Relaxed point defects in LaNi4B (P6/mmm)

Each is one defect in a periodic cell, named by the atoms that it adds and removes. Nearby atoms may have rearranged, and its site needn't be the most stable one. Unless it was free, the lattice is the bulk crystal's, which may come from another functional.

One interstitial H atom (B2HLa2Ni8), relaxed in r2SCAN with the lattice free:
13
Lattice="2.5982 4.4358 0 2.5424 -4.4036 0 0 0 -6.9187" pbc="T T T"
Ni 3.835 -2.178 -4.862
Ni 2.564 0.024 -4.862
Ni 3.863 2.242 -4.905
B 2.539 -1.458 -3.47
La 5.134 0.04 -3.486
B 2.589 1.506 -3.47
Ni 3.835 -2.178 -2.087
Ni 2.564 0.024 -2.087
Ni 3.863 2.242 -2.031
H 3.863 2.242 -0.315
Ni 2.681 -1.376 0
La 5.134 0.04 -0.016
Ni 2.447 1.425 0
